Relaxed point defects in BiSb7Te12 (C2/m)

Each is one defect in a periodic cell, named by the atoms that it adds and removes. Nearby atoms may have rearranged, and its site needn't be the most stable one. Unless it was free, the lattice is the bulk crystal's, which may come from another functional.

Bi in place of one Te atom (Bi5Sb28Te47, atomic moments summing to 0.7 μB), relaxed in HSE06:
80
Lattice="-2.4927 8.5956 -10.3441 -2.4927 -8.5956 -10.3441 -14.8992 0 0.0075" pbc="T T T"
Sb -14.94 -0.001 -18.782
Bi -7.491 -0.011 -18.728
Te -13.701 -2.145 -17.077
Te -17.399 0.005 -17.09
Te -13.701 2.149 -17.08
Te -6.176 -2.236 -17.039
Te -10.062 -0.007 -17.033
Te -6.182 2.188 -16.999
Te -12.426 -4.286 -13.98
Te -4.954 -4.293 -13.96
Te -8.731 -2.223 -14.014
Te -16.127 -2.138 -13.957
Te -12.436 0 -13.965
Te -4.853 -0.013 -14.006
Te -16.132 2.137 -13.955
Te -8.745 2.206 -14.02
Te -12.43 4.288 -13.977
Te -4.996 4.316 -14.002
Sb -11.157 -6.443 -12.368
Sb -3.779 6.43 -12.358
Sb -3.723 -6.371 -12.262
Sb -14.959 -4.298 -12.318
Sb -7.498 -4.253 -12.331
Sb -11.261 -2.164 -12.274
Sb -3.717 -2.156 -12.317
Bi -7.437 -0.05 -12.298
Sb -3.699 2.081 -12.269
Sb -11.187 2.155 -12.349
Sb -7.467 4.246 -12.328
Sb -14.95 4.293 -12.349
Sb -11.131 6.44 -12.348
Sb -14.902 -0.009 -12.243
Te -6.242 -6.469 -10.378
Te -17.39 -4.305 -10.359
Te -13.659 -2.158 -10.386
Te -2.503 0.012 -10.365
Te -6.22 2.195 -10.385
Te -9.944 4.298 -10.356
Te -6.236 6.428 -10.364
Te -13.663 -6.435 -10.341
Te -9.94 -4.295 -10.349
Te -6.197 -2.171 -10.349
Te -9.936 -0.006 -10.345
Te -13.685 2.159 -10.339
Te -17.388 4.294 -10.335
Te -13.643 6.435 -10.343
Te -17.384 8.595 -10.335
Sb -16.14 -6.439 -8.425
Sb -8.715 -6.45 -8.385
Sb -12.388 -4.282 -8.352
Sb -8.659 -2.167 -8.431
Bi -12.438 -0.01 -8.38
Sb -16.164 2.159 -8.416
Sb -8.674 2.166 -8.399
Sb -12.391 4.288 -8.358
Sb -4.958 4.307 -8.36
Sb -16.124 6.428 -8.4
Sb -8.728 6.45 -8.391
Sb -4.933 -4.281 -8.168
Sb -4.967 -0.027 -8.242
Sb -16.228 -2.151 -8.138
Te -14.912 -4.303 -6.696
Te -7.467 -4.306 -6.704
Te -11.12 -2.23 -6.695
Te -7.463 0.002 -6.71
Te -3.757 2.147 -6.712
Te -11.13 2.21 -6.689
Te -14.906 4.287 -6.733
Te -7.468 4.294 -6.731
Te -14.998 -0.002 -6.645
Bi -3.786 -2.133 -6.397
Te -13.709 -2.222 -3.673
Te -6.203 -2.148 -3.653
Te -9.835 0.004 -3.684
Te -13.702 2.233 -3.664
Te -2.491 0.004 -3.629
Te -6.188 2.152 -3.629
Bi -12.402 0.003 -1.977
Sb -4.923 0.044 -1.905
Te -7.454 -0.002 -0.014

Bi in place of one Sb atom (Bi9Sb55Te96), relaxed in r2SCAN+rVV10:
160
Lattice="0 17.1911 0 12.4064 8.5956 -10.3516 -4.9854 0 -20.6882" pbc="T T T"
Te 6.173 19.341 -27.364
Te 6.227 10.806 -27.318
Te 6.091 15.055 -27.33
Te 6.232 23.585 -27.324
Te -0.03 4.298 -24.362
Te 3.663 6.382 -24.422
Te 7.512 8.589 -24.411
Te 3.645 10.796 -24.414
Te -0.035 12.881 -24.358
Te 7.418 12.894 -24.37
Te 3.693 15.042 -24.363
Te 0.059 17.186 -24.403
Te 7.405 17.183 -24.356
Te 3.708 19.326 -24.368
Te 7.416 21.476 -24.363
Te -0.042 8.589 -24.347
Sb -2.531 4.294 -22.693
Sb 1.226 6.435 -22.681
Bi 4.96 8.597 -22.698
Sb 8.688 10.743 -22.682
Sb 1.205 10.755 -22.662
Sb -2.532 12.897 -22.699
Sb 4.916 12.887 -22.705
Sb 1.232 15.042 -22.671
Sb 8.655 15.03 -22.673
Bi -2.493 17.192 -22.693
Sb 1.237 19.343 -22.678
Sb 8.657 19.351 -22.669
Sb 4.921 21.49 -22.702
Sb 8.685 23.636 -22.679
Sb -2.495 8.594 -22.633
Sb 4.953 17.19 -22.642
Te -1.248 2.163 -20.684
Te 2.467 4.298 -20.692
Te -1.248 6.432 -20.703
Te 2.468 8.596 -20.693
Te -1.274 10.761 -20.688
Te 6.204 10.76 -20.693
Te 2.465 12.892 -20.692
Te -1.253 15.026 -20.685
Te 6.177 15.025 -20.701
Te 2.465 17.191 -20.692
Te 6.18 19.354 -20.702
Te 6.2 23.621 -20.692
Sb -3.722 2.147 -18.71
Sb 0.018 4.29 -18.669
Bi -3.755 6.446 -18.688
Sb 3.721 6.434 -18.721
Bi -0.024 8.606 -18.676
Sb 7.423 8.594 -18.75
Sb -3.754 10.758 -18.697
Sb 3.728 10.756 -18.721
Sb 0.009 12.894 -18.684
Sb 7.46 12.899 -18.686
Sb -3.733 15.032 -18.725
Sb 3.695 15.041 -18.709
Sb -0.024 17.185 -18.747
Bi 7.42 17.189 -18.693
Sb 3.699 19.34 -18.711
Sb 7.457 21.484 -18.686
Te -2.45 4.225 -16.983
Te 1.279 6.396 -16.969
Te 4.973 8.602 -17.038
Te 8.67 10.743 -17.022
Te 1.285 10.814 -16.972
Te -2.49 12.918 -17.021
Te 4.963 12.893 -17.023
Te 8.728 14.99 -16.975
Te 1.223 15.056 -17.017
Te -2.48 17.188 -17.035
Te 4.87 17.195 -16.979
Te 1.232 19.331 -17.015
Te 8.724 19.402 -16.977
Te 4.963 21.501 -17.025
Te 8.667 23.65 -17.023
Te -2.546 8.672 -16.935
Te -1.303 6.381 -14.068
Te 2.555 8.591 -14.062
Te -1.298 10.808 -14.056
Te 6.147 14.978 -14.065
Te 10.004 17.184 -14.066
Te 6.143 19.392 -14.069
Te -1.239 2.125 -14.01
Te 2.461 4.284 -14.014
Te 6.2 6.448 -14.023
Te 9.895 8.581 -14.016
Te 6.203 10.73 -14.023
Te 2.463 12.895 -14.014
Te 9.91 12.883 -14.021
Te -1.247 15.044 -14.012
Te 2.451 17.183 -13.998
Te 9.908 21.495 -14.031
Sb -0.035 4.301 -12.354
Sb 7.414 12.896 -12.357
Bi 7.453 17.192 -12.351
Sb 11.171 19.355 -12.352
Sb 7.41 21.483 -12.359
Sb 3.729 6.446 -12.332
Bi 0.004 8.595 -12.349
Sb 7.446 8.595 -12.295
Sb 3.73 10.745 -12.333
Sb 11.138 10.742 -12.338
Sb -0.035 12.89 -12.347
Sb 3.7 15.03 -12.319
Sb 11.179 15.042 -12.334
Sb 0 17.191 -12.283
Sb 3.699 19.352 -12.318
Sb 11.148 23.627 -12.327
Te 4.955 4.299 -10.352
Te 4.954 8.592 -10.351
Te 12.401 8.595 -10.359
Te 8.665 10.758 -10.355
Te 12.394 12.873 -10.364
Te 12.394 17.21 -10.36
Te 12.401 21.49 -10.356
Te 8.667 23.622 -10.356
Te -2.494 -0.002 -10.344
Te 1.22 2.166 -10.347
Te -2.493 4.298 -10.347
Te 1.244 6.43 -10.346
Te -2.493 8.594 -10.348
Te 1.245 10.758 -10.342
Te -2.493 12.892 -10.346
Te 4.955 12.892 -10.349
Te 1.223 15.025 -10.343
Te 8.692 15.025 -10.347
Te 4.956 17.191 -10.349
Te 8.691 19.358 -10.348
Sb -1.266 2.149 -8.361
Sb -1.236 6.434 -8.374
Sb 6.181 6.444 -8.365
Sb 2.463 8.594 -8.401
Sb 6.178 10.74 -8.368
Sb -1.236 10.755 -8.373
Sb -1.265 15.039 -8.361
Sb 6.206 15.03 -8.383
Sb 9.898 17.193 -8.396
Sb 6.208 19.354 -8.379
Sb 2.497 4.294 -8.337
Bi 9.908 8.595 -8.35
Sb 2.498 12.897 -8.338
Sb 9.929 12.886 -8.331
Bi 2.459 17.19 -8.343
Sb 9.947 21.493 -8.345
Te 0.002 4.31 -6.677
Te 3.708 6.46 -6.674
Te 0.012 8.601 -6.69
Te 3.71 10.74 -6.673
Te 0 12.891 -6.674
Te 7.437 12.899 -6.681
Te 7.447 17.202 -6.695
Te 7.448 21.488 -6.68
Te 7.355 8.599 -6.637
Te 3.768 14.989 -6.628
Te -0.093 17.196 -6.632
Te 3.763 19.405 -6.628
Te 1.185 2.203 -3.72
Te 1.245 6.448 -3.673
Te 1.246 10.73 -3.676
Te 1.189 14.978 -3.721

Bi in place of one Sb atom (Bi5Sb27Te48), relaxed in HSE06:
80
Lattice="-2.4927 8.5956 -10.3441 -2.4927 -8.5956 -10.3441 -14.8992 0 0.0075" pbc="T T T"
Sb -14.934 -0.003 -18.767
Bi -7.48 -0.005 -18.714
Te -13.691 -2.147 -17.072
Te -17.403 -0.017 -17.08
Te -13.68 2.131 -17.068
Te -6.183 -2.231 -17.016
Te -10.057 -0.004 -17.023
Te -6.178 2.218 -17.021
Te -12.414 -4.289 -13.959
Te -4.966 -4.301 -13.963
Te -8.734 -2.223 -14.021
Te -4.866 0.002 -14.009
Te -8.747 2.229 -14.012
Te -12.426 4.294 -13.956
Te -4.978 4.313 -13.979
Te -16.125 -2.138 -13.943
Te -12.422 0.001 -13.942
Te -16.123 2.137 -13.947
Sb -3.756 -6.452 -12.318
Sb -11.166 -6.447 -12.312
Sb -14.937 -4.303 -12.321
Sb -7.486 -4.295 -12.333
Sb -11.177 -2.167 -12.312
Sb -3.718 -2.152 -12.312
Bi -7.443 0 -12.318
Sb -11.202 2.164 -12.295
Sb -3.729 2.167 -12.331
Sb -14.944 4.303 -12.33
Sb -7.492 4.289 -12.337
Sb -11.171 6.444 -12.306
Sb -3.751 6.433 -12.305
Sb -14.887 -0.002 -12.249
Te -6.223 -6.439 -10.352
Te -2.502 -4.321 -10.357
Te -13.649 -2.163 -10.351
Te -2.501 0.019 -10.352
Te -2.495 4.298 -10.351
Te -13.651 -6.438 -10.337
Te -9.936 -4.301 -10.344
Te -6.206 -2.164 -10.344
Te -9.935 0.001 -10.345
Te -13.678 2.166 -10.34
Te -6.203 2.163 -10.349
Te -9.943 4.3 -10.344
Te -13.659 6.435 -10.334
Te -6.23 6.432 -10.345
Sb -16.122 -6.444 -8.379
Sb -8.712 -6.45 -8.384
Sb -8.684 -2.164 -8.395
Bi -12.432 0.012 -8.355
Sb -5.008 0.001 -8.416
Sb -16.156 2.165 -8.367
Sb -8.682 2.167 -8.396
Sb -12.394 4.295 -8.35
Sb -16.134 6.429 -8.386
Sb -8.712 6.448 -8.377
Sb -12.384 -4.307 -8.329
Sb -4.962 -4.306 -8.339
Bi -16.158 -2.148 -8.348
Sb -4.948 4.304 -8.35
Te -14.86 -4.399 -6.674
Te -7.473 -4.303 -6.725
Te -11.133 -2.231 -6.664
Te -3.854 -2.145 -6.685
Te -7.473 0.001 -6.741
Te -3.753 2.139 -6.729
Te -11.126 2.227 -6.671
Te -14.911 4.311 -6.717
Te -7.462 4.287 -6.725
Te -14.966 0.092 -6.617
Te -13.705 -2.221 -3.665
Te -9.825 0.003 -3.662
Te -13.692 2.238 -3.661
Te -6.199 -2.142 -3.61
Te -2.488 -0.006 -3.62
Te -6.188 2.141 -3.612
Bi -12.401 0.004 -1.972
Sb -4.952 -0.004 -1.919
Te -7.449 -0.003 0
Te -0.002 -0.005 -0.01

One Bi vacancy (Bi3Sb28Te48, charge -1), relaxed in r2SCAN+rVV10:
79
Lattice="-2.4927 8.5956 -10.3441 -2.4927 -8.5956 -10.3441 -14.8992 0 0.0075" pbc="T T T"
Sb -14.997 -0.002 -18.755
Bi -7.43 0.003 -18.6
Te -10.109 0.006 -17.056
Te -6.215 -2.204 -16.985
Te -13.709 -2.146 -17.028
Te -17.407 -0.002 -17.039
Te -13.713 2.137 -17.031
Te -6.213 2.201 -16.988
Te -12.361 -4.215 -14.016
Te -4.999 -4.247 -14.015
Te -16.139 -2.128 -14.008
Te -12.508 0.007 -14.003
Te -4.927 0.002 -14.032
Te -16.143 2.138 -14.008
Te -12.358 4.217 -14.016
Te -4.998 4.257 -14.005
Te -8.636 -1.453 -13.872
Te -8.61 1.401 -13.82
Sb -3.716 -6.42 -12.375
Sb -14.915 -4.269 -12.353
Sb -3.791 -2.061 -12.399
Sb -3.788 2.056 -12.398
Sb -14.912 4.264 -12.351
Sb -3.71 6.413 -12.371
Sb -11.155 -6.409 -12.336
Sb -11.141 -2.037 -12.33
Sb -14.942 0 -12.275
Sb -11.13 2.024 -12.325
Sb -11.158 6.406 -12.342
Sb -7.401 -4.238 -12.186
Sb -7.399 4.246 -12.177
Te -6.267 -6.371 -10.457
Te -6.269 6.361 -10.459
Te -17.383 -4.308 -10.36
Te -17.381 4.306 -10.358
Te -13.658 -6.419 -10.346
Te -9.96 -4.236 -10.345
Te -13.681 -2.151 -10.33
Te -6.228 -2.091 -10.312
Te -2.51 -0.002 -10.317
Te -6.232 2.087 -10.305
Te -13.68 2.153 -10.328
Te -9.959 4.241 -10.34
Te -13.658 6.417 -10.344
Te -9.876 -0.001 -10.242
Sb -5.014 -4.177 -8.474
Sb -5.012 4.173 -8.462
Sb -16.182 -6.407 -8.383
Sb -8.765 -6.434 -8.393
Sb -16.15 -2.132 -8.374
Bi -12.327 -0.002 -8.374
Sb -16.148 2.128 -8.374
Sb -16.177 6.407 -8.376
Sb -8.765 6.438 -8.387
Sb -12.411 -4.283 -8.318
Sb -8.666 -2.162 -8.315
Sb -4.969 -0.003 -8.318
Sb -8.665 2.164 -8.322
Sb -12.409 4.28 -8.32
Te -7.436 -4.375 -6.66
Te -14.943 -4.312 -6.668
Te -3.771 -2.177 -6.673
Te -3.771 2.16 -6.669
Te -14.941 4.3 -6.669
Te -7.431 4.372 -6.653
Te -11.138 -2.228 -6.584
Te -15.029 -0.008 -6.639
Te -7.444 -0.003 -6.616
Te -11.138 2.217 -6.585
Te -13.664 -2.213 -3.731
Te -6.169 -2.224 -3.65
Te -9.827 0.004 -3.713
Te -2.486 0.001 -3.691
Te -13.663 2.217 -3.734
Te -6.169 2.226 -3.649
Bi -12.382 -0.002 -1.998
Sb -5.009 0.002 -2.046
Te -7.467 -0.001 -0.05
Te -0.05 0 -0.046

One Bi vacancy (Bi3Sb28Te48, charge +1), loosely relaxed in r2SCAN+rVV10:
79
Lattice="-2.4927 8.5956 -10.3441 -2.4927 -8.5956 -10.3441 -14.8992 0 0.0075" pbc="T T T"
Sb -14.941 -0.006 -18.753
Bi -7.423 -0.094 -18.605
Te -13.707 -2.136 -17.022
Te -17.43 0.036 -17.028
Te -13.7 2.132 -16.995
Te -6.206 2.26 -17.015
Te -6.17 -2.196 -16.928
Te -10.03 -0.046 -16.947
Te -4.972 -4.313 -14
Te -12.415 -4.25 -13.987
Te -16.18 -2.12 -14.045
Te -12.447 -0.011 -13.979
Te -5.019 0.027 -14.046
Te -8.686 2.092 -14.045
Te -16.201 2.155 -14.023
Te -12.39 4.279 -14.015
Te -4.965 4.304 -13.998
Te -7.552 -0.205 -12.619
Sb -3.689 -6.47 -12.355
Sb -14.967 -4.314 -12.4
Sb -14.945 4.295 -12.368
Sb -11.159 -6.442 -12.328
Sb -3.759 -2.161 -12.314
Sb -14.971 0.034 -12.35
Sb -11.208 2.133 -12.29
Sb -3.786 2.146 -12.276
Sb -7.461 4.242 -12.31
Sb -11.174 6.426 -12.322
Sb -3.732 6.426 -12.331
Sb -7.366 -4.414 -12.23
Sb -11.347 -2.141 -12.177
Te -6.259 -6.39 -10.453
Te -17.394 -8.571 -10.354
Te -17.38 -4.266 -10.378
Te -13.64 -2.157 -10.41
Te -6.219 -2.114 -10.387
Te -13.681 2.158 -10.36
Te -13.65 6.43 -10.352
Te -6.222 6.455 -10.367
Te -13.661 -6.406 -10.349
Te -9.942 -4.304 -10.29
Te -17.386 -0.002 -10.339
Te -9.876 0.014 -10.349
Te -6.203 2.182 -10.265
Te -17.381 4.316 -10.347
Te -9.939 4.284 -10.335
Sb -16.133 -6.424 -8.393
Sb -4.979 -4.263 -8.37
Sb -8.685 -2.149 -8.353
Bi -12.382 0.031 -8.353
Sb -5.01 0.029 -8.394
Sb -16.165 2.157 -8.372
Sb -5.006 4.208 -8.418
Sb -8.711 6.448 -8.353
Sb -8.744 -6.458 -8.313
Sb -12.374 -4.305 -8.321
Sb -16.225 -2.139 -8.279
Sb -8.677 2.178 -8.326
Sb -12.392 4.298 -8.344
Sb -16.16 6.431 -8.339
Te -14.918 -4.286 -6.677
Te -7.442 -4.311 -6.657
Te -7.436 0.003 -6.653
Te -3.751 2.137 -6.675
Te -14.924 4.309 -6.677
Te -11.121 -2.197 -6.614
Te -3.772 -2.141 -6.644
Te -14.978 0.019 -6.641
Te -11.141 2.227 -6.606
Te -7.433 4.346 -6.636
Te -13.673 2.192 -3.753
Te -13.67 -2.201 -3.733
Te -6.179 -2.218 -3.68
Te -9.814 0.01 -3.714
Te -2.459 -0.008 -3.682
Te -6.164 2.139 -3.652
Sb -4.967 -0.069 -2.004
Bi -12.38 -0.015 -2.001
Te -7.449 0.006 -0.004

One Bi vacancy (Bi3Sb28Te48, charge -3), relaxed in HSE06:
79
Lattice="-2.4927 8.5956 -10.3441 -2.4927 -8.5956 -10.3441 -14.8992 0 0.0075" pbc="T T T"
Te -5.003 0.001 -20.684
Sb -14.996 -0.002 -18.754
Bi -7.47 -0.001 -18.685
Te -13.698 -2.157 -17.065
Te -17.379 -0.006 -17.061
Te -13.7 2.151 -17.069
Te -6.168 -2.218 -16.999
Te -10.057 -0.002 -16.997
Te -6.156 2.21 -17.009
Te -4.996 -4.252 -13.98
Te -8.722 -2.167 -13.968
Te -12.37 0.005 -13.959
Te -4.904 0.005 -13.997
Te -8.722 2.168 -13.953
Te -4.996 4.26 -13.975
Te -12.421 -4.292 -13.947
Te -16.105 -2.129 -13.939
Te -16.106 2.138 -13.938
Te -12.423 4.3 -13.947
Sb -7.536 -4.211 -12.384
Sb -11.069 -2.151 -12.359
Sb -3.788 -2.051 -12.378
Sb -11.071 2.145 -12.352
Sb -3.783 2.051 -12.381
Sb -7.534 4.211 -12.379
Sb -11.173 -6.448 -12.286
Sb -3.785 -6.398 -12.268
Sb -14.927 -4.287 -12.336
Sb -14.93 4.287 -12.334
Sb -11.177 6.441 -12.284
Sb -3.783 6.397 -12.266
Sb -14.854 -0.003 -12.243
Te -9.876 0.002 -10.361
Te -13.647 -6.44 -10.341
Te -6.23 -6.438 -10.331
Te -9.937 -4.301 -10.337
Te -2.494 -4.309 -10.326
Te -13.688 -2.163 -10.32
Te -6.203 -2.148 -10.32
Te -17.382 0.002 -10.339
Te -6.209 2.144 -10.318
Te -13.689 2.168 -10.319
Te -9.94 4.3 -10.332
Te -2.494 4.311 -10.326
Te -13.653 6.44 -10.336
Te -6.233 6.441 -10.327
Te -9.936 8.594 -10.34
Sb -4.987 -4.184 -8.481
Bi -12.283 0.001 -8.49
Sb -4.992 4.182 -8.476
Sb -8.707 -6.433 -8.364
Sb -8.658 -2.159 -8.411
Sb -16.123 -2.112 -8.373
Sb -4.98 0 -8.434
Sb -16.125 2.118 -8.372
Sb -8.652 2.16 -8.417
Sb -8.705 6.435 -8.36
Sb -16.205 -6.402 -8.348
Sb -12.397 -4.278 -8.338
Sb -12.395 4.278 -8.339
Sb -16.209 6.405 -8.339
Te -14.911 -4.284 -6.705
Te -7.47 -4.273 -6.739
Te -11.129 -2.223 -6.682
Te -3.766 -2.133 -6.75
Te -14.996 -0.002 -6.685
Te -7.462 -0.007 -6.743
Te -3.768 2.128 -6.746
Te -11.125 2.215 -6.684
Te -14.912 4.278 -6.702
Te -7.463 4.265 -6.736
Te -13.718 -2.228 -3.637
Te -6.189 -2.141 -3.596
Te -9.835 0.003 -3.643
Te -2.491 0.004 -3.578
Te -6.187 2.143 -3.6
Te -13.711 2.237 -3.639
Bi -12.411 0 -1.945
Sb -4.963 -0.001 -1.901

One Bi vacancy (Bi3Sb28Te48, charge -2, atomic moments summing to 0.7 μB), relaxed in HSE06:
79
Lattice="-2.4927 8.5956 -10.3441 -2.4927 -8.5956 -10.3441 -14.8992 0 0.0075" pbc="T T T"
Sb -15 0.002 -18.749
Bi -7.471 0.005 -18.676
Te -13.699 -2.151 -17.054
Te -13.699 2.154 -17.057
Te -6.163 -2.218 -16.993
Te -17.367 -0.002 -17.044
Te -10.06 0.005 -16.988
Te -6.15 2.22 -17.001
Te -12.428 -4.294 -13.967
Te -5.002 -4.253 -13.995
Te -8.724 -2.169 -13.979
Te -16.101 -2.127 -13.959
Te -12.374 0.009 -13.975
Te -4.909 0.007 -13.998
Te -16.108 2.142 -13.961
Te -8.726 2.18 -13.973
Te -12.435 4.308 -13.964
Te -4.999 4.266 -13.992
Sb -14.925 -4.286 -12.355
Sb -7.537 -4.218 -12.402
Sb -11.068 -2.147 -12.373
Sb -3.781 -2.059 -12.398
Sb -11.071 2.149 -12.369
Sb -3.778 2.061 -12.398
Sb -7.534 4.221 -12.398
Sb -14.931 4.289 -12.354
Sb -11.174 -6.445 -12.293
Sb -3.783 -6.4 -12.274
Sb -14.853 0.002 -12.251
Sb -11.179 6.443 -12.29
Sb -3.78 6.401 -12.273
Te -9.878 0.007 -10.379
Te -2.51 -8.593 -10.342
Te -13.645 -6.438 -10.343
Te -6.232 -6.437 -10.328
Te -9.938 -4.296 -10.341
Te -2.492 -4.314 -10.323
Te -13.695 -2.161 -10.324
Te -6.198 -2.146 -10.324
Te -17.381 0.006 -10.345
Te -6.204 2.147 -10.323
Te -13.699 2.172 -10.323
Te -9.936 4.303 -10.333
Te -2.496 4.321 -10.323
Te -13.65 6.443 -10.34
Te -6.234 6.446 -10.324
Sb -4.987 -4.175 -8.48
Bi -12.274 0.007 -8.504
Sb -4.994 4.18 -8.476
Sb -8.711 -6.426 -8.357
Sb -8.657 -2.157 -8.41
Sb -16.127 -2.107 -8.373
Sb -4.981 0.001 -8.439
Sb -16.13 2.122 -8.372
Sb -8.651 2.166 -8.413
Sb -8.71 6.437 -8.353
Sb -16.209 -6.398 -8.337
Sb -12.397 -4.274 -8.329
Sb -12.394 4.282 -8.331
Sb -16.212 6.408 -8.325
Te -14.909 -4.276 -6.699
Te -7.469 -4.262 -6.737
Te -11.128 -2.21 -6.688
Te -3.767 -2.127 -6.745
Te -14.986 0.003 -6.695
Te -7.453 -0.003 -6.743
Te -3.771 2.129 -6.74
Te -11.12 2.212 -6.69
Te -14.908 4.279 -6.697
Te -7.464 4.265 -6.728
Te -13.726 -2.219 -3.645
Te -6.185 -2.131 -3.608
Te -9.838 0.003 -3.649
Te -2.493 0.007 -3.591
Te -6.187 2.137 -3.613
Te -13.723 2.234 -3.647
Bi -12.412 0.004 -1.95
Sb -4.957 0.001 -1.904
Te -7.441 0.001 0.001

One Bi vacancy (Bi3Sb28Te48, charge -1), relaxed in HSE06:
79
Lattice="-2.4927 8.5956 -10.3441 -2.4927 -8.5956 -10.3441 -14.8992 0 0.0075" pbc="T T T"
Sb -15.015 0 -18.799
Bi -7.366 0.005 -18.551
Te -13.7 -2.143 -17.085
Te -17.383 -0.004 -17.106
Te -10.111 0.007 -17.096
Te -13.705 2.138 -17.089
Te -6.173 -2.21 -17.016
Te -6.16 2.207 -17.017
Te -12.371 -4.213 -13.961
Te -4.982 -4.244 -13.963
Te -16.127 -2.127 -13.951
Te -4.889 0.002 -14.009
Te -12.367 4.216 -13.958
Te -4.975 4.258 -13.953
Te -8.742 -1.437 -13.87
Te -12.552 0.003 -13.936
Te -16.13 2.132 -13.949
Te -8.701 1.345 -13.795
Sb -3.694 -6.42 -12.361
Sb -3.769 -2.061 -12.399
Sb -3.765 2.055 -12.397
Sb -3.685 6.417 -12.357
Sb -11.144 -6.415 -12.323
Sb -14.922 -4.266 -12.339
Sb -11.161 -2.032 -12.314
Sb -11.146 2.002 -12.314
Sb -14.918 4.259 -12.337
Sb -11.146 6.407 -12.327
Sb -14.949 -0.003 -12.22
Sb -7.363 -4.304 -12.127
Sb -7.356 4.324 -12.12
Te -6.26 -6.364 -10.466
Te -6.26 6.365 -10.462
Te -13.649 -6.426 -10.352
Te -17.38 -4.315 -10.358
Te -9.961 -4.235 -10.35
Te -17.378 4.314 -10.357
Te -13.705 -2.148 -10.3
Te -6.228 -2.125 -10.305
Te -2.522 -0.001 -10.296
Te -6.233 2.12 -10.3
Te -13.699 2.15 -10.302
Te -9.958 4.242 -10.34
Te -13.651 6.425 -10.349
Te -9.924 -0.002 -10.243
Sb -5.019 -4.141 -8.5
Sb -5.021 4.137 -8.491
Sb -16.169 -6.392 -8.41
Sb -8.775 -6.44 -8.403
Sb -16.139 -2.114 -8.397
Bi -12.322 -0.002 -8.39
Sb -16.133 2.112 -8.4
Sb -16.167 6.394 -8.402
Sb -8.778 6.443 -8.397
Sb -12.398 -4.285 -8.32
Sb -8.689 -2.167 -8.331
Sb -4.969 0.001 -8.3
Sb -8.686 2.167 -8.344
Sb -12.393 4.284 -8.322
Te -14.936 -4.312 -6.723
Te -7.455 -4.343 -6.741
Te -3.794 -2.168 -6.726
Te -15.051 -0.008 -6.68
Te -7.466 -0.006 -6.67
Te -3.793 2.154 -6.724
Te -14.935 4.302 -6.726
Te -7.453 4.342 -6.736
Te -11.141 -2.245 -6.623
Te -11.137 2.234 -6.628
Te -13.664 -2.231 -3.686
Te -9.823 0.002 -3.665
Te -2.48 0.005 -3.653
Te -13.66 2.239 -3.689
Te -6.177 -2.182 -3.619
Te -6.179 2.19 -3.619
Sb -5.019 0.007 -2.061
Bi -12.364 -0.001 -1.971
Te -7.458 0.001 -0.061
Te -0.046 0.003 -0.05

One Bi vacancy (Bi3Sb28Te48, charge +1), relaxed in HSE06:
79
Lattice="-2.4927 8.5956 -10.3441 -2.4927 -8.5956 -10.3441 -14.8992 0 0.0075" pbc="T T T"
Sb -14.916 -0.002 -18.83
Bi -7.401 -0.105 -18.586
Te -13.701 -2.128 -17.077
Te -17.387 0.07 -17.1
Te -13.675 2.138 -17.063
Te -6.183 2.278 -17.075
Te -6.119 -2.188 -16.955
Te -10.029 -0.035 -17.001
Te -12.421 -4.265 -13.957
Te -4.951 -4.318 -13.953
Te -16.187 -2.115 -13.988
Te -4.953 0.127 -14.037
Te -16.214 2.156 -13.96
Te -8.675 2.182 -14.048
Te -12.482 0.002 -13.916
Te -12.408 4.279 -13.934
Te -4.95 4.317 -13.938
Te -7.43 0.01 -12.807
Sb -14.98 -4.312 -12.428
Sb -11.149 -6.489 -12.289
Sb -3.677 -6.484 -12.327
Sb -14.998 0.015 -12.337
Sb -14.992 4.304 -12.341
Sb -7.454 4.294 -12.337
Sb -11.218 6.407 -12.263
Sb -3.749 6.423 -12.283
Sb -7.316 -4.504 -12.246
Sb -11.439 -2.156 -12.201
Sb -3.769 -2.215 -12.185
Sb -11.276 2.149 -12.192
Sb -3.763 2.159 -12.217
Te -6.236 -6.395 -10.46
Te -17.387 -8.546 -10.355
Te -13.645 -6.409 -10.37
Te -17.381 -4.254 -10.425
Te -13.631 -2.172 -10.431
Te -6.228 -2.107 -10.393
Te -13.67 2.161 -10.357
Te -13.634 6.441 -10.362
Te -9.932 -4.311 -10.282
Te -9.894 0.019 -10.3
Te -2.496 0.007 -10.333
Te -17.374 4.339 -10.316
Te -9.942 4.281 -10.327
Te -6.219 6.453 -10.349
Te -6.21 2.172 -10.246
Sb -16.123 -6.435 -8.361
Sb -12.319 -4.312 -8.364
Sb -4.986 -4.237 -8.431
Sb -8.713 -2.168 -8.37
Bi -12.338 0.03 -8.445
Sb -5.046 -0.014 -8.432
Sb -5.076 4.144 -8.444
Sb -12.384 4.31 -8.366
Sb -8.752 -6.441 -8.348
Sb -16.22 2.135 -8.322
Sb -8.742 2.127 -8.344
Sb -16.19 6.415 -8.3
Sb -8.696 6.442 -8.323
Sb -16.23 -2.124 -8.211
Te -14.898 -4.272 -6.723
Te -7.419 -4.299 -6.734
Te -11.111 -2.218 -6.674
Te -3.779 -2.164 -6.691
Te -14.997 0.014 -6.673
Te -7.457 -0.015 -6.702
Te -3.783 2.116 -6.722
Te -11.162 2.232 -6.651
Te -14.921 4.315 -6.704
Te -7.459 4.311 -6.694
Te -13.695 -2.216 -3.669
Te -9.8 -0.002 -3.652
Te -13.685 2.198 -3.726
Te -6.18 -2.217 -3.632
Te -2.454 -0.029 -3.633
Te -6.144 2.089 -3.613
Sb -4.938 -0.103 -1.995
Bi -12.381 -0.005 -1.966
Te -7.427 0.008 -0.008
